Relaxed structures from a DFT study of one Ta atom on free-standing monolayer h-BN with a Stone-Wales defect

They can include metastable forms and reference structures, such as a clean host or a free molecule. Learned potentials proposed many of the starting structures, and made any amorphous part.

A slab (B36N36Ta, net moment 5 μB), relaxed in r2SCAN+rVV10:
73
Lattice="14.9964 0 0 -7.4982 12.9873 0 0 0 14" pbc="T T F"
B 7.981 11.168 6.019
B 7.229 12.633 5.974
N 6.789 10.318 6.148
B 5.526 11.034 6.104
N 5.698 12.477 6.113
N 4.28 10.368 6.178
B 6.841 8.902 6.33
N -5.709 10.506 6.34
B 11.98 0.294 6.407
N 5.588 8.228 6.428
N 8.118 8.252 6.413
B 4.325 8.952 6.391
B 9.337 9.043 6.448
B 3.084 11.151 6.355
N 3.173 12.598 6.424
N 1.827 10.463 6.52
B 9.412 0.338 6.596
B 8.149 6.818 6.581
N -4.406 8.316 6.62
N 3.087 8.283 6.626
B 1.838 9.025 6.649
B 0.583 11.196 6.628
B -4.507 11.262 6.638
N 12.018 1.731 6.676
N 9.449 1.777 6.691
B 10.731 2.472 6.717
B 9.436 4.656 6.74
N 6.897 6.108 6.686
N 9.406 6.103 6.664
B 5.631 6.818 6.663
B 10.635 6.856 6.698
B -3.18 9.07 6.7
N -3.223 10.53 6.705
N -0.685 10.499 6.713
B -1.95 11.226 6.748
N 0.622 12.637 6.652
B 6.857 0.371 6.783
B 8.185 2.504 6.785
N 8.179 3.946 6.786
N 10.7 3.924 6.777
B 6.921 4.675 6.827
N -3.106 6.125 6.831
N -1.921 8.34 6.802
N 0.589 8.331 6.819
B -0.67 9.056 6.778
N -1.939 12.67 6.817
N 6.91 1.808 6.859
B 13.268 2.446 6.95
B 11.939 4.661 6.872
N 4.388 6.147 6.885
B -1.887 6.891 6.894
B 3.129 6.875 6.88
N -4.545 12.727 6.896
B 4.293 0.41 6.963
N 0.242 0.531 7.022
B 5.669 2.538 7.008
N -1.793 3.928 7.026
N 5.669 3.981 7
B 0.615 6.903 7.008
B 1.776 0.625 7.128
N 4.404 1.846 7.136
B 4.427 4.731 7.084
N -0.635 6.182 7.058
N 1.885 6.203 7.109
N -0.382 1.866 7.202
B -0.601 4.743 7.185
N 3.188 4.064 7.335
B 1.927 4.792 7.325
B 3.221 2.634 7.351
B 0.739 2.703 7.434
N 0.67 4.109 7.432
N 1.975 1.977 7.48
Ta 6.862 11.789 8.026

A slab (B36N36Ta, net moment 1 μB), relaxed in r2SCAN+rVV10:
73
Lattice="14.9964 0 0 -7.4982 12.9873 0 0 0 14" pbc="T T F"
N 6.774 10.26 5.769
B 5.533 11.016 5.897
B 6.824 8.873 6.04
N 4.286 10.356 6.027
B 7.915 11.102 6.002
N 5.662 12.438 6.067
N 5.575 8.193 6.195
N 8.108 8.227 6.248
B 4.321 8.932 6.207
B 3.092 11.142 6.245
B 7.121 12.569 6.213
B 11.982 0.27 6.339
N -5.751 10.494 6.347
N 3.168 12.587 6.337
B 8.138 6.794 6.449
B 9.317 8.996 6.373
N 1.831 10.454 6.407
B 9.412 0.328 6.514
B 5.62 6.798 6.506
N -4.417 8.303 6.538
N 3.084 8.271 6.482
B 1.839 9.016 6.527
B 0.587 11.188 6.524
N 12.023 1.72 6.604
N 9.448 1.766 6.624
B 10.736 2.458 6.645
N 6.888 6.087 6.551
N 9.399 6.089 6.572
B 10.628 6.838 6.612
B -3.184 9.058 6.602
N -3.219 10.516 6.587
N -0.684 10.492 6.599
B -1.945 11.22 6.642
B -4.482 11.269 6.552
N 0.621 12.627 6.566
B 6.86 0.363 6.713
B 8.182 2.491 6.721
N 8.174 3.933 6.712
N 10.698 3.913 6.703
B 9.432 4.639 6.66
B 6.913 4.658 6.74
N -1.927 8.333 6.702
N 0.586 8.326 6.711
B -0.671 9.049 6.669
N -1.937 12.661 6.741
N 0.277 0.659 6.758
N 6.905 1.797 6.807
B 11.935 4.654 6.803
N -3.112 6.118 6.754
N 4.382 6.136 6.782
B -1.892 6.884 6.811
B 3.126 6.868 6.773
N -4.532 12.715 6.808
B 4.303 0.407 6.919
B 13.273 2.454 6.861
N 5.663 3.97 6.946
B 0.614 6.901 6.928
B 5.659 2.527 6.976
N -1.797 3.931 6.966
B 4.419 4.724 7.029
N -0.639 6.184 6.989
N 1.884 6.207 7.046
N 4.395 1.835 7.138
N -0.362 1.902 7.076
B -0.603 4.747 7.145
B 1.732 0.608 7.281
N 3.186 4.069 7.327
B 1.927 4.803 7.315
B 3.203 2.631 7.4
B 0.748 2.724 7.459
N 0.664 4.132 7.45
N 1.968 1.999 7.619
Ta -6.358 11.686 8.231

A slab (B36N36Ta, net moment 3 μB), relaxed in r2SCAN+rVV10:
73
Lattice="14.9964 0 0 -7.4982 12.9873 0 0 0 14" pbc="T T F"
N 1.979 1.999 5.227
B 0.748 2.729 5.308
N 0.669 4.134 5.289
B 3.222 2.645 5.372
N 3.193 4.079 5.403
B 1.929 4.807 5.418
B 1.756 0.657 5.642
N 4.398 1.844 5.612
N -0.355 1.892 5.627
B -0.604 4.748 5.576
B 4.426 4.732 5.71
N -0.642 6.185 5.722
N 1.884 6.21 5.679
B 4.277 0.405 5.791
N 0.291 0.617 5.836
B 13.283 2.443 5.842
B 5.663 2.531 5.765
N -1.793 3.925 5.753
N 5.665 3.975 5.8
B 0.609 6.903 5.786
N 6.904 1.798 5.92
B 11.938 4.65 5.923
B -1.897 6.887 5.898
N -4.563 12.726 5.855
B 6.845 0.361 5.994
B 8.181 2.49 6.009
N 8.175 3.931 6.036
N 10.7 3.909 6.026
B 6.915 4.659 6.018
N -3.113 6.114 5.972
N 4.384 6.14 5.967
B 3.123 6.868 5.966
N -1.936 8.336 5.988
N 0.579 8.328 5.995
B -0.683 9.051 6.022
B -1.968 11.22 6.031
N -1.953 12.663 5.95
N 12.023 1.712 6.097
N 9.447 1.763 6.094
B 10.735 2.455 6.07
B 9.434 4.638 6.089
B 10.628 6.837 6.134
B -3.198 9.063 6.089
N -3.246 10.525 6.065
N -0.7 10.494 6.086
B -4.536 11.26 6.099
N 0.61 12.626 6.14
B 9.402 0.325 6.198
N 6.888 6.085 6.226
N 9.4 6.084 6.193
N -4.418 8.297 6.201
B 1.829 9.015 6.195
B 0.571 11.187 6.177
B 5.62 6.794 6.269
B 8.142 6.792 6.333
N 3.077 8.268 6.261
N 1.818 10.454 6.308
B 11.969 0.272 6.364
B 9.324 9.011 6.397
N -5.741 10.476 6.376
B 7.134 12.534 6.406
N 3.162 12.584 6.379
N 8.109 8.222 6.548
B 3.077 11.137 6.476
N 5.571 8.187 6.596
B 4.311 8.925 6.551
B 7.941 11.091 6.621
N 5.672 12.428 6.612
N 4.268 10.349 6.706
B 6.828 8.85 6.76
B 5.511 11.005 6.835
N 6.777 10.26 6.991
Ta 6.967 11.708 8.773

A slab (B36N36Ta, net moment 1 μB), relaxed in r2SCAN+rVV10:
73
Lattice="14.9964 0 0 -7.4982 12.9873 0 0 0 14" pbc="T T F"
N 6.781 10.265 5.768
B 5.538 11.021 5.896
B 6.829 8.878 6.041
N 4.291 10.36 6.024
B 7.922 11.108 5.997
N 5.668 12.443 6.068
N 5.581 8.197 6.19
B 4.326 8.936 6.2
B 3.097 11.146 6.244
B 7.128 12.575 6.21
B 11.988 0.274 6.342
N 8.113 8.232 6.254
N 3.174 12.591 6.339
B 9.321 9.002 6.384
N -5.749 10.501 6.363
N 1.836 10.458 6.404
B 9.418 0.332 6.516
N 6.893 6.091 6.545
B 5.625 6.802 6.498
B 8.143 6.798 6.45
N -4.413 8.308 6.549
N 3.088 8.274 6.471
B 1.843 9.02 6.52
B 0.592 11.192 6.524
N 12.029 1.724 6.61
N 9.454 1.77 6.626
B 10.741 2.462 6.65
N 9.404 6.093 6.576
B 10.632 6.842 6.619
B -3.179 9.063 6.61
N -3.215 10.522 6.593
N -0.679 10.496 6.6
B -1.94 11.224 6.645
B -4.477 11.276 6.562
N 0.626 12.631 6.567
B 6.866 0.367 6.715
B 8.188 2.495 6.722
N 8.18 3.937 6.711
N 10.704 3.917 6.708
B 9.437 4.644 6.662
B 6.918 4.662 6.735
N -1.922 8.338 6.706
N 0.591 8.33 6.706
B -0.667 9.053 6.669
N -1.931 12.665 6.743
N 0.283 0.66 6.767
N 6.911 1.802 6.807
B 11.94 4.658 6.809
N -3.108 6.122 6.761
N 4.387 6.139 6.77
B -1.887 6.888 6.815
B 3.13 6.871 6.762
N -4.524 12.722 6.812
B 4.309 0.411 6.92
B 13.278 2.457 6.869
N 5.668 3.975 6.94
B 0.619 6.905 6.923
B 5.665 2.531 6.974
N -1.792 3.935 6.972
B 4.424 4.728 7.021
N -0.634 6.187 6.989
N 1.889 6.21 7.036
N 4.402 1.84 7.139
N -0.357 1.903 7.089
B -0.597 4.75 7.148
B 1.74 0.61 7.287
N 3.191 4.073 7.321
B 1.932 4.806 7.31
B 3.209 2.635 7.4
B 0.754 2.727 7.466
N 0.67 4.135 7.451
N 1.975 2.002 7.624
Ta -6.405 11.698 8.232

A slab (B36N36Ta, net moment 5 μB), relaxed in r2SCAN+rVV10:
73
Lattice="14.9964 0 0 -7.4982 12.9873 0 0 0 14" pbc="T T F"
Ta 6.859 11.786 5.975
N 1.975 1.977 6.521
B 0.739 2.703 6.567
N 0.67 4.109 6.57
B 3.22 2.634 6.651
N 3.188 4.065 6.668
B 1.927 4.792 6.678
N -0.383 1.865 6.796
B -0.601 4.743 6.815
B 1.775 0.624 6.872
N 4.403 1.846 6.866
B 4.427 4.731 6.919
N -0.635 6.182 6.942
N 1.885 6.203 6.893
B 4.293 0.409 7.038
N 0.241 0.531 6.975
B 13.268 2.446 7.049
B 5.669 2.538 6.993
N -1.794 3.928 6.973
N 5.669 3.981 7.002
B 0.615 6.903 6.993
N 6.91 1.808 7.141
B 11.939 4.661 7.127
N 4.388 6.147 7.118
B -1.888 6.891 7.106
B 3.129 6.875 7.123
N -4.546 12.727 7.103
B 6.857 0.371 7.217
B 8.185 2.504 7.216
N 8.179 3.946 7.215
N 10.7 3.923 7.223
B 6.921 4.675 7.175
N -3.107 6.125 7.168
N -1.921 8.34 7.197
N 0.588 8.331 7.182
B -0.671 9.056 7.222
N -1.939 12.67 7.183
N 12.018 1.73 7.323
N 9.449 1.777 7.309
B 10.731 2.472 7.283
B 9.436 4.656 7.261
N 6.897 6.108 7.316
N 9.406 6.103 7.336
B 5.631 6.818 7.34
B 10.635 6.856 7.302
B -3.18 9.07 7.299
N -3.223 10.53 7.295
N -0.685 10.499 7.287
B -1.95 11.226 7.251
N 0.621 12.636 7.349
B 9.412 0.338 7.405
B 8.149 6.818 7.421
N -4.406 8.316 7.38
N 3.087 8.283 7.378
B 1.838 9.025 7.353
B 0.582 11.196 7.372
B -4.508 11.262 7.361
N 1.827 10.463 7.482
B 11.98 0.294 7.593
N 5.587 8.228 7.577
N 8.118 8.252 7.589
B 4.325 8.952 7.614
B 9.337 9.043 7.553
B 3.084 11.151 7.648
N 3.173 12.598 7.577
B 6.841 8.902 7.674
N -5.709 10.506 7.66
N 4.279 10.368 7.827
N 6.789 10.318 7.856
B 5.526 11.034 7.9
N 5.698 12.477 7.888
B 7.981 11.169 7.982
B 7.229 12.634 8.025

A slab (B36N36Ta, net moment 5 μB), relaxed in r2SCAN+rVV10:
73
Lattice="14.9964 0 0 -7.4982 12.9873 0 0 0 14" pbc="T T F"
Ta -6.134 12.905 5.625
B 7.053 12.769 6.702
B 8.036 11.071 6.84
N 5.615 12.479 6.851
N 6.816 10.326 6.962
B 5.554 11.057 6.969
B 11.952 0.284 7.2
N 4.319 10.384 7.208
B 6.852 8.928 7.259
N -5.7 10.438 7.255
B 3.098 11.15 7.304
N 3.147 12.593 7.286
B 9.396 0.331 7.438
N 5.606 8.244 7.441
N 8.117 8.236 7.366
B 4.348 8.97 7.423
B 9.346 8.982 7.38
N 12.005 1.725 7.49
N 9.433 1.771 7.522
B 8.144 6.803 7.532
N -4.393 8.279 7.538
N 1.837 10.456 7.467
B -4.496 11.215 7.48
B 0.587 11.185 7.515
N 0.606 12.625 7.498
B 6.845 0.36 7.598
B 8.172 2.493 7.626
B 10.723 2.46 7.555
B 9.429 4.639 7.637
N 6.894 6.099 7.643
N 9.403 6.086 7.594
B 5.637 6.827 7.65
B 10.64 6.823 7.615
N 3.104 8.293 7.641
B -3.171 9.039 7.59
B 1.85 9.023 7.622
N -3.216 10.502 7.562
N -0.683 10.485 7.59
B -1.947 11.207 7.587
N -4.572 12.698 7.649
N -1.954 12.654 7.612
B 4.285 0.401 7.736
N 6.892 1.796 7.677
N 8.168 3.933 7.668
N 10.693 3.91 7.651
B 6.912 4.662 7.735
N -3.101 6.101 7.73
N -1.913 8.32 7.699
B -0.663 9.041 7.684
N 0.236 0.536 7.766
B 13.262 2.43 7.775
B 5.652 2.525 7.838
B 11.938 4.639 7.754
B -1.883 6.869 7.794
N 0.595 8.323 7.76
B 1.712 0.613 7.95
N 4.38 1.827 7.935
N -1.796 3.911 7.895
N 5.657 3.966 7.883
N 4.393 6.147 7.859
B 0.618 6.891 7.941
B 3.135 6.877 7.861
N -0.385 1.853 8.01
B 4.42 4.721 8
N -0.632 6.166 7.963
B -0.605 4.724 8.08
N 1.888 6.195 8.055
B 3.196 2.612 8.214
N 3.18 4.046 8.231
B 1.92 4.778 8.246
B 0.727 2.685 8.314
N 0.662 4.094 8.345
N 1.959 1.954 8.375

A slab (B36N36Ta, net moment 1 μB), relaxed in r2SCAN+rVV10:
73
Lattice="14.9964 0 0 -7.4982 12.9873 0 0 0 14" pbc="T T F"
Ta -5.544 12.23 5.629
N 6.749 10.261 6.59
B 7.933 11.114 6.73
B 5.528 11.006 6.77
B 6.817 8.89 6.883
N 4.272 10.356 6.917
N 5.661 12.435 6.984
N 5.569 8.2 7.078
N 8.11 8.234 7.082
B 4.314 8.934 7.101
B 9.324 9.003 7.225
N -5.731 10.487 7.239
B 3.083 11.137 7.157
B 7.103 12.541 7.179
B 11.975 0.264 7.267
B 8.138 6.805 7.301
N 1.82 10.452 7.337
N 3.16 12.584 7.254
B 9.403 0.324 7.426
N 6.887 6.093 7.411
N 9.396 6.089 7.443
B 5.619 6.808 7.381
N 3.077 8.272 7.394
N 12.013 1.71 7.549
N 9.44 1.764 7.524
B 9.428 4.641 7.539
B 10.625 6.834 7.515
N -4.418 8.297 7.453
B 1.832 9.015 7.457
B 0.577 11.184 7.465
N 0.609 12.624 7.484
B 6.847 0.361 7.609
B 8.177 2.492 7.596
B 10.728 2.454 7.563
N 8.17 3.933 7.577
N 10.693 3.909 7.61
B 6.913 4.666 7.596
B -3.19 9.047 7.587
B -0.679 9.044 7.641
N -3.227 10.503 7.635
N -0.694 10.488 7.574
B -4.519 11.211 7.586
B -1.958 11.209 7.624
N 6.898 1.798 7.67
B 11.93 4.647 7.724
N -3.116 6.111 7.68
N 4.381 6.141 7.666
B 3.123 6.87 7.674
N -1.93 8.325 7.678
N 0.581 8.324 7.66
N -4.576 12.717 7.734
N -1.955 12.658 7.655
B 4.292 0.413 7.783
N 0.25 0.588 7.83
B 13.261 2.439 7.817
B 5.66 2.534 7.814
N 5.66 3.975 7.795
B -1.897 6.877 7.756
N -1.803 3.921 7.898
B 4.421 4.731 7.891
N -0.643 6.176 7.922
N 1.882 6.203 7.948
B 0.608 6.897 7.857
B 1.724 0.653 7.981
N 4.39 1.842 7.953
N -0.382 1.877 8.059
B -0.611 4.74 8.063
B 3.211 2.639 8.203
N 3.186 4.068 8.182
B 1.923 4.798 8.19
B 0.731 2.718 8.325
N 0.664 4.122 8.331
N 1.969 1.99 8.371

A slab (B36N36Ta, net moment 3 μB), relaxed in r2SCAN+rVV10:
73
Lattice="14.9964 0 0 -7.4982 12.9873 0 0 0 14" pbc="T T F"
B -6.887 12.022 5.756
N 1.061 0.286 5.951
B 2.091 0.648 6.848
B 7.969 10.863 6.821
N -4.359 12.697 7.282
N -5.675 10.445 7.351
B -4.431 11.221 7.388
N 1.911 1.896 7.582
N 6.789 10.4 7.57
B 4.364 0.392 7.682
N -0.59 1.856 7.661
B 0.63 2.602 7.686
B 9.339 9.034 7.707
N -3.188 10.502 7.667
B 5.529 11.119 7.709
N 5.543 12.555 7.659
B 11.839 0.355 7.76
N 11.874 1.799 7.787
B 13.138 2.525 7.765
N -4.411 8.319 7.84
B -3.171 9.054 7.802
B -1.926 11.206 7.792
N -1.904 12.648 7.823
Ta 7.453 12.903 7.839
B 6.846 0.377 7.928
B 9.343 0.369 7.918
N 4.369 1.83 7.88
N 9.363 1.811 7.932
B 10.622 2.526 7.886
B 3.136 2.575 7.912
N -1.886 3.98 7.864
N 0.617 4.016 7.92
N 10.612 3.972 7.934
B -0.649 4.716 7.937
B 11.859 4.7 7.917
N -3.151 6.149 7.946
B 10.596 6.873 7.935
N -1.922 8.328 7.92
N 8.092 8.302 7.878
B 6.828 8.99 7.903
N -0.678 10.482 7.917
N 0.592 12.639 7.945
N 3.087 12.626 7.867
N 6.861 1.818 7.993
B 5.615 2.542 8.024
B 8.115 2.535 8.001
B 9.362 4.697 8.003
N 9.353 6.143 7.996
N -0.66 6.159 8.016
B -1.911 6.881 7.963
B 8.103 6.863 8.02
B -0.671 9.041 7.966
N 4.306 10.433 7.951
N 1.823 10.471 8.024
B 0.576 11.197 7.963
B 3.071 11.184 7.953
N 3.111 3.994 8.139
N 8.112 3.978 8.056
B 1.859 4.72 8.081
B 6.863 4.699 8.132
N 6.856 6.143 8.148
B 0.588 6.874 8.087
N 0.578 8.317 8.071
N 5.589 8.296 8.132
B 1.829 9.03 8.092
B 4.326 9.004 8.091
N 5.611 3.981 8.154
B 4.361 4.705 8.197
N 4.35 6.145 8.244
N 1.843 6.155 8.164
B 3.093 6.864 8.208
B 5.601 6.856 8.192
N 3.079 8.302 8.168

A slab (B36N36Ta, net moment 3 μB), relaxed in r2SCAN+rVV10:
73
Lattice="14.9964 0 0 -7.4982 12.9873 0 0 0 14" pbc="T T F"
B 0.551 0.075 5.205
N 1.526 0.228 6.081
Ta 14.632 0.068 7.182
B 2.102 0.503 7.377
N -0.593 1.869 7.893
N 1.926 1.882 7.913
B 0.668 2.579 8.043
N 5.455 12.492 8.047
N -4.356 12.643 7.978
N 11.86 1.769 8.245
B 13.111 2.513 8.152
B -4.417 11.22 8.203
B 8.036 11.182 8.25
B 11.794 0.31 8.274
B 4.361 0.365 8.276
N 4.372 1.814 8.339
B 3.135 2.556 8.28
N -1.896 3.953 8.319
N -5.691 10.499 8.303
B 10.61 2.503 8.406
N 0.619 3.981 8.359
N 10.603 3.951 8.435
B -0.647 4.683 8.403
B 11.848 4.679 8.41
B 9.324 9.04 8.44
N 6.806 10.427 8.413
N -3.181 10.476 8.403
B 5.513 11.11 8.4
N 9.355 1.791 8.516
B 5.609 2.525 8.513
N 3.11 3.975 8.535
B 1.859 4.694 8.528
B 9.354 4.679 8.517
N -3.159 6.127 8.468
N -0.663 6.122 8.535
N 9.345 6.126 8.53
B -1.914 6.851 8.517
B 10.587 6.857 8.487
N -4.423 8.308 8.459
N -1.926 8.297 8.547
N 8.087 8.296 8.54
B -3.174 9.031 8.471
B -1.924 11.185 8.495
N -1.909 12.626 8.489
N 3.062 12.603 8.542
B 9.325 0.348 8.575
B 6.836 0.357 8.57
N 6.855 1.8 8.562
B 8.106 2.517 8.557
N 5.607 3.965 8.612
N 8.105 3.961 8.569
B 4.355 4.685 8.644
B 6.855 4.682 8.623
B 0.583 6.843 8.641
B 8.097 6.848 8.584
B -0.676 9.013 8.621
B 6.826 8.987 8.561
N -0.68 10.456 8.615
N 0.579 12.617 8.636
N 1.838 6.125 8.674
N 4.343 6.122 8.742
N 6.85 6.126 8.658
B 5.593 6.837 8.714
N 0.572 8.285 8.698
N 5.581 8.277 8.702
B 4.319 8.983 8.744
N 1.814 10.445 8.727
N 4.299 10.416 8.671
B 0.569 11.174 8.665
B 3.059 11.16 8.653
B 3.086 6.836 8.75
N 3.072 8.275 8.795
B 1.821 9.002 8.751

A slab (B36N36Ta, net moment 3 μB), relaxed in r2SCAN+rVV10:
73
Lattice="14.9964 0 0 -7.4982 12.9873 0 0 0 14" pbc="T T F"
B 4.359 4.7 5.847
N 4.352 6.142 5.795
N 1.85 6.152 5.821
B 3.102 6.868 5.819
N 3.11 3.987 5.906
N 5.606 3.971 5.903
B 1.86 4.712 5.913
B 6.856 4.69 5.906
N 6.854 6.133 5.867
N -0.652 6.152 5.92
B 0.598 6.872 5.878
B 5.602 6.856 5.854
B 8.103 6.853 5.944
N 0.593 8.316 5.918
N 3.097 8.31 5.896
B 5.605 2.531 6.042
N 8.108 3.969 5.992
B -0.643 4.712 6.032
B 9.358 4.687 6.009
N -3.147 6.142 5.972
N 9.355 6.131 5.952
B -1.903 6.874 5.959
B 10.601 6.86 5.981
N -1.91 8.32 6.011
N 5.593 8.294 5.964
B -0.658 9.036 6.008
B 1.845 9.031 5.955
B 4.346 9.018 6.033
B 6.84 0.369 6.137
N 6.856 1.811 6.081
B 8.109 2.529 6.08
N -1.896 3.991 6.131
N 0.615 4.002 6.069
N 10.61 3.965 6.115
B 11.851 4.702 6.06
N -4.397 8.301 6.058
N 8.099 8.291 6.069
B -3.161 9.043 6.126
N -0.664 10.477 6.09
N 1.844 10.47 6.062
B 0.591 11.193 6.09
N 0.593 12.635 6.124
B 9.34 0.365 6.194
N 4.359 1.818 6.184
N 9.361 1.809 6.193
B 3.123 2.567 6.154
B 6.835 8.992 6.171
B 9.353 9.003 6.2
B -1.915 11.197 6.214
B 3.092 11.179 6.214
N -1.909 12.639 6.227
B 10.614 2.526 6.267
N 4.341 10.445 6.269
N -3.174 10.486 6.302
N 3.081 12.625 6.298
B 4.345 0.376 6.366
B 0.643 2.605 6.444
N 11.871 1.804 6.502
N 1.901 1.895 6.487
B 13.117 2.586 6.455
B 11.805 0.334 6.595
N -5.644 10.398 6.58
N 6.821 10.369 6.598
B -4.417 11.2 6.587
B 5.564 11.118 6.658
N -4.384 12.666 6.728
N -0.611 1.978 6.778
N 5.448 12.53 7.021
B 2.044 0.607 7.135
B 8.091 10.874 7.083
N 1.097 0.344 8.191
Ta 14.054 0.656 8.206
B 7.973 12.097 8.167

A slab (B36N36Ta, net moment 3 μB), relaxed in r2SCAN+rVV10:
73
Lattice="14.9964 0 0 -7.4982 12.9873 0 0 0 14" pbc="T T F"
B -6.656 12.498 5.631
Ta 14.103 0.514 6.178
N -6.724 12.539 7.204
N -0.626 2.029 7.36
N 5.427 12.513 7.362
B 11.791 0.34 7.731
B 1.909 0.368 7.683
B 0.632 2.604 7.739
B 13.099 2.605 7.729
B 5.558 11.137 7.743
B 8.133 11.149 7.684
N 1.861 1.819 7.79
N 11.861 1.81 7.759
N 6.852 10.465 7.794
B 3.102 2.536 8.041
B 10.608 2.533 7.993
B 6.853 9.032 8.045
N -5.642 10.463 8.022
N -4.385 12.641 8.02
B 4.356 0.375 8.146
N 4.352 1.817 8.136
N 9.357 1.815 8.106
N -1.903 4.005 8.059
N 0.618 4.004 8.077
N 10.605 3.975 8.105
B -0.643 4.715 8.139
N 8.1 8.309 8.139
B 9.351 9.026 8.148
N 4.34 10.449 8.083
B -4.393 11.194 8.081
B 3.093 11.186 8.144
N 3.078 12.632 8.063
B 9.339 0.372 8.156
N 6.854 1.817 8.226
B 5.603 2.538 8.202
B 8.105 2.537 8.182
N 3.105 3.978 8.168
N 5.605 3.979 8.224
N 8.104 3.979 8.194
B 1.863 4.713 8.199
B 4.355 4.699 8.233
B 6.854 4.7 8.222
B 9.353 4.699 8.181
B 11.845 4.713 8.153
N 6.854 6.143 8.225
N 9.352 6.142 8.226
B 5.605 6.866 8.235
B 8.101 6.866 8.204
N 5.605 8.309 8.173
B 4.348 9.017 8.204
N -3.151 10.477 8.237
B 6.848 0.374 8.254
N -3.149 6.149 8.265
N -0.646 6.148 8.288
N 1.856 6.148 8.317
N 4.355 6.143 8.281
B -1.898 6.869 8.303
B 0.605 6.868 8.331
B 3.106 6.864 8.315
B 10.598 6.868 8.254
N -4.399 8.31 8.255
N -1.9 8.312 8.337
N 3.102 8.305 8.32
B -3.15 9.033 8.28
B 1.852 9.029 8.334
N -0.651 10.476 8.339
N 1.85 10.472 8.292
B -1.9 11.198 8.28
B 0.6 11.196 8.305
N -1.899 12.64 8.254
N 0.598 12.639 8.267
N 0.602 8.31 8.369
B -0.649 9.032 8.352

A slab (B36N36Ta, net moment 1 μB), relaxed in r2SCAN+rVV10:
73
Lattice="14.9964 0 0 -7.4982 12.9873 0 0 0 14" pbc="T T F"
Ta 11.891 1.792 5.815
B 11.888 0.33 8.088
N -0.6 1.791 8.146
N 9.38 1.791 8.141
N 11.888 1.794 8.105
B 10.621 2.526 8.084
B 13.156 2.526 8.087
N -1.856 3.967 8.142
N 10.636 3.967 8.14
B 11.888 4.687 8.148
N 3.134 12.61 8.144
N 5.646 12.61 8.145
B 9.383 0.347 8.151
B 14.394 0.348 8.153
B 1.893 0.351 8.177
B 4.39 0.351 8.181
B 6.887 0.351 8.174
N 1.894 1.794 8.172
N 4.39 1.794 8.177
N 6.886 1.793 8.168
B 0.647 2.516 8.158
B 3.142 2.516 8.173
B 5.638 2.516 8.171
B 8.134 2.516 8.153
N 0.642 3.959 8.157
N 3.141 3.959 8.168
N 5.639 3.959 8.166
N 8.138 3.959 8.152
B -0.606 4.685 8.155
B 1.892 4.681 8.164
B 4.39 4.68 8.167
B 6.888 4.68 8.161
B 9.386 4.684 8.152
N -3.108 6.126 8.17
N -0.608 6.126 8.168
N 1.891 6.123 8.167
N 4.39 6.123 8.166
N 6.889 6.123 8.165
N 9.388 6.126 8.166
B -1.857 6.847 8.173
B 0.642 6.846 8.17
B 3.141 6.844 8.167
B 5.64 6.844 8.166
B 8.138 6.846 8.169
B 10.637 6.847 8.172
N -4.358 8.288 8.179
N -1.859 8.288 8.18
N 0.641 8.288 8.175
N 3.14 8.287 8.168
N 5.64 8.287 8.167
N 8.139 8.288 8.175
B -3.108 9.01 8.182
B -0.609 9.009 8.179
B 1.89 9.008 8.171
B 4.39 9.008 8.164
B 6.89 9.008 8.171
B 9.389 9.009 8.179
N 1.889 10.45 8.17
N 6.891 10.45 8.171
N -5.607 10.452 8.182
N -3.108 10.452 8.185
N -0.61 10.452 8.181
N 4.39 10.45 8.157
B -4.358 11.173 8.184
B -1.859 11.173 8.183
B 0.64 11.172 8.175
B 3.138 11.168 8.157
B 5.642 11.169 8.157
B 8.141 11.172 8.177
N -6.854 12.615 8.175
N -4.357 12.616 8.183
N -1.859 12.616 8.182
N 0.638 12.615 8.172

A slab (B36N36Ta, net moment 1 μB), relaxed in r2SCAN+rVV10:
73
Lattice="14.9964 0 0 -7.4982 12.9873 0 0 0 14" pbc="T T F"
Ta 14.41 0.034 5.556
N -0.602 1.904 6.23
B 13.15 2.546 6.634
B 0.627 2.564 6.657
N -1.884 3.988 6.744
N 0.612 4.005 6.729
B -0.64 4.722 6.742
N 8.096 8.29 6.75
B 6.828 8.956 6.726
N 6.797 10.394 6.725
N 3.109 3.98 6.83
B 1.86 4.708 6.806
B 11.864 4.704 6.845
N 1.845 6.148 6.843
N 4.347 6.122 6.821
N 6.858 6.119 6.803
N 9.36 6.128 6.849
N -0.655 6.162 6.826
B 5.597 6.825 6.795
B 8.108 6.843 6.797
N 5.579 8.262 6.771
B 8.001 11.191 6.775
N 11.938 1.775 6.944
N 5.614 3.964 6.923
N 8.124 3.959 6.942
N 10.63 3.954 6.896
B 4.359 4.683 6.856
B 6.867 4.677 6.888
B 9.373 4.68 6.896
N -3.151 6.153 6.874
B 3.095 6.849 6.85
B -1.907 6.885 6.888
B 0.595 6.875 6.876
B 10.594 6.878 6.879
N -4.422 8.331 6.918
N 3.083 8.289 6.899
B 4.331 8.985 6.873
B 9.323 9.062 6.858
N -5.705 10.524 6.922
N 1.849 1.841 6.971
B 3.105 2.543 6.961
B 8.131 2.519 7.047
B 10.657 2.507 6.979
N -1.92 8.33 6.975
N 0.588 8.316 6.969
B -0.665 9.042 7.028
B 1.84 9.025 6.994
B -3.176 9.06 7.006
N 4.322 10.421 6.993
B 5.567 11.091 7.012
N 4.353 1.822 7.122
N 6.872 1.809 7.106
N 9.398 1.798 7.085
B 5.611 2.526 7.052
N -3.192 10.503 7.125
N -0.665 10.482 7.128
N 1.847 10.468 7.104
B 0.595 11.193 7.146
B 3.101 11.174 7.125
B 11.945 0.342 7.192
B 4.328 0.381 7.241
B 6.859 0.368 7.164
B 9.393 0.357 7.157
B -4.456 11.244 7.173
B -1.924 11.206 7.168
N -1.906 12.647 7.201
N 0.626 12.635 7.172
N 3.167 12.622 7.203
N 5.715 12.512 7.345
N -4.439 12.674 7.398
B 1.85 0.52 7.62
B 7.269 12.644 7.683
N 0.704 0.23 8.444
